Relaxed surfaces of SiLi2P2 (Fdd2)

Miller indices refer to the conventional cell with roughly a = 8.3 Å, b = 9.2 Å, c = 9.1 Å. A slab's termination, or an adsorbate's site, needn't be the most stable one. Unless it was free, the lattice is the bulk crystal's, which may come from another functional.

A (010) slab (12 Li, 12 P and 6 Si atoms), relaxed in r2SCAN:
30
Lattice="6.1624 0 0 -0.5453 6.1382 0 0 0 27.3404" pbc="T T F"
Li 0.216 2.049 7.078
P 2.387 0.94 7.312
P 4.924 3.621 8.288
Si 2.951 2.595 8.47
Li 3.48 5.735 8.677
Li 0.423 5.795 8.978
P 1.846 3.74 10.002
Si 5.863 3.056 10.263
P 5.455 0.851 10.516
Li 3.362 2.132 11.375
Li 3.029 5.251 11.564
P 5.139 3.946 12.211
Si 6.135 0.001 12.505
P 2.103 0.613 12.872
Li 1.009 2.87 13.18
Li 4.09 2.87 14.161
P 5.184 0.613 14.469
Si 3.054 0.001 14.835
P 2.058 3.946 15.129
Li -0.052 5.251 15.777
Li 0.281 2.132 15.966
P 2.373 0.851 16.825
Si 2.782 3.056 17.077
P 4.927 3.74 17.338
Li 3.505 5.795 18.363
Li 0.399 5.735 18.663
Si -0.13 2.595 18.871
P 1.843 3.621 19.052
P 5.468 0.94 20.028
Li 3.297 2.049 20.262

A (100) slab (12 Li, 12 P and 6 Si atoms), relaxed in r2SCAN:
30
Lattice="6.4577 0 0 -0.0568 6.4575 0 0 0 25.3699" pbc="T T F"
Li 2.181 2.657 6.624
P 1.015 0.5 6.751
P 3.712 4.358 7.596
Li 6.144 5.084 7.776
Si 2.635 6.315 7.841
Li 6.303 1.746 8.637
P 3.789 1.098 9.336
Si 3.149 3.302 9.506
P 0.944 3.852 9.638
Li 1.839 6.027 10.555
Li 5.044 6.265 11.041
P 4.192 3.924 11.423
Si 6.383 3.328 11.58
P 0.585 1.178 11.903
Li 3.055 1.768 12.016
Li 3.026 4.996 13.354
P 0.557 4.407 13.467
Si 6.411 0.099 13.79
P 4.22 0.695 13.947
Li 5.073 3.036 14.329
Li 1.867 2.798 14.815
P 0.973 0.623 15.732
Si 3.177 0.073 15.864
P 3.76 4.327 16.034
Li 6.274 4.975 16.733
Si 2.663 3.086 17.529
Li 6.172 1.856 17.594
P 3.741 1.129 17.774
P 0.986 3.729 18.619
Li 2.153 5.886 18.745

A (111) slab (12 Li, 12 P and 6 Si atoms), relaxed in r2SCAN with the first 10 atoms held:
30
Lattice="6.1624 0 0 -2.8086 5.5185 0 0 0 28.3623" pbc="T T F"
Li 2.072 4.385 12.131
Li 1.185 1.145 12.849
P -0.122 3.26 12.769
Li 4.267 1.543 13.115
P 3.195 5.023 14.258
Si -0.823 4.406 14.592
Li 1.799 3.075 14.948
P 2.922 0.867 15.169
Si 5.066 0.793 15.867
P -0.394 2.915 16.231
Li -0.722 2.15 7.226
P 3.221 1.362 7.455
Li 1.729 4.695 7.944
Li -1.011 5.095 8.262
P 0.455 2.956 9.173
Si 2.64 2.265 9.385
Li 5.185 1.031 9.946
P 3.501 4.292 10.019
Si -0.529 4.236 10.787
P 2.95 0.849 11.142
Li 1.493 1.335 17.31
P 2.845 5.296 17.785
Li 0.482 4.425 18.035
Li 4.128 3.222 18.117
P 2.947 1.328 19.44
Si 5.162 0.888 19.677
P -0.138 2.941 20.119
Si 2.018 3.125 20.252
Li -0.954 5.072 21.003
P 2.752 4.912 21.295

A (121) slab (24 Li, 24 P and 12 Si atoms), relaxed in r2SCAN with the first 25 atoms held:
60
Lattice="6.1624 0 0 1.0906 15.3248 0 0 0 24.9283" pbc="T T F"
Li 4.539 2.192 10.446
P 3.505 7.653 10.55
P 4.013 11.279 10.704
Li 1.458 2.479 10.829
Li 5.426 5.486 10.848
P 3.232 4.213 11.074
P 3.195 0.176 11.228
Li 2.89 13.435 11.231
Si 6.157 10.977 11.338
Si 6.43 14.808 11.338
Li 1.731 7.396 12.283
P 6.859 12.857 12.387
P 0.113 1.157 12.541
Li 4.812 7.683 12.666
Li 2.617 10.69 12.685
P 6.586 9.417 12.911
Li 5.153 3.314 13.068
P 0.386 5.38 13.065
Si 2.258 0.856 13.175
Si 2.531 4.687 13.175
Li 5.085 12.6 14.12
P 2.959 2.736 14.224
P 3.467 6.361 14.378
Li 4.881 0.569 14.522
Li 2.003 12.886 14.503
P 3.406 0.468 6.859
Li 3.484 7.441 7.038
Li 2.555 2.738 7.221
Li 6.21 9.824 7.181
P 3.736 9.827 7.321
P 3.635 4.982 7.569
Si 5.072 0.666 8.059
Si 5.658 4.452 8.227
Li 2.47 11.994 8.316
P 0.257 2.425 8.574
P 0.663 6.169 8.805
Li 2.13 0.133 8.944
Li 5.532 12.31 8.865
P 7.102 14.319 9.212
Li 5.635 8.259 9.381
Si 3.146 9.616 9.428
P 0.968 10.269 9.426
Si 2.772 5.766 9.53
P 3.798 14.615 14.719
Li 2.339 8.471 14.937
Si 5.954 9.883 15.041
P 3.764 10.501 14.953
Si 5.61 6.001 15.051
Li 1.071 2.629 15.925
P 6.339 7.935 16.083
Li 4.486 2.774 16.34
Li 1.92 5.896 16.275
P 6.811 11.591 16.274
Si 2.539 14.739 16.531
Si 2.797 11.642 16.563
P 6.004 4.626 16.734
P 5.932 0.628 16.854
Li 5.782 13.748 17.272
Li 5.521 6.632 17.913
P 3.371 13.223 17.948
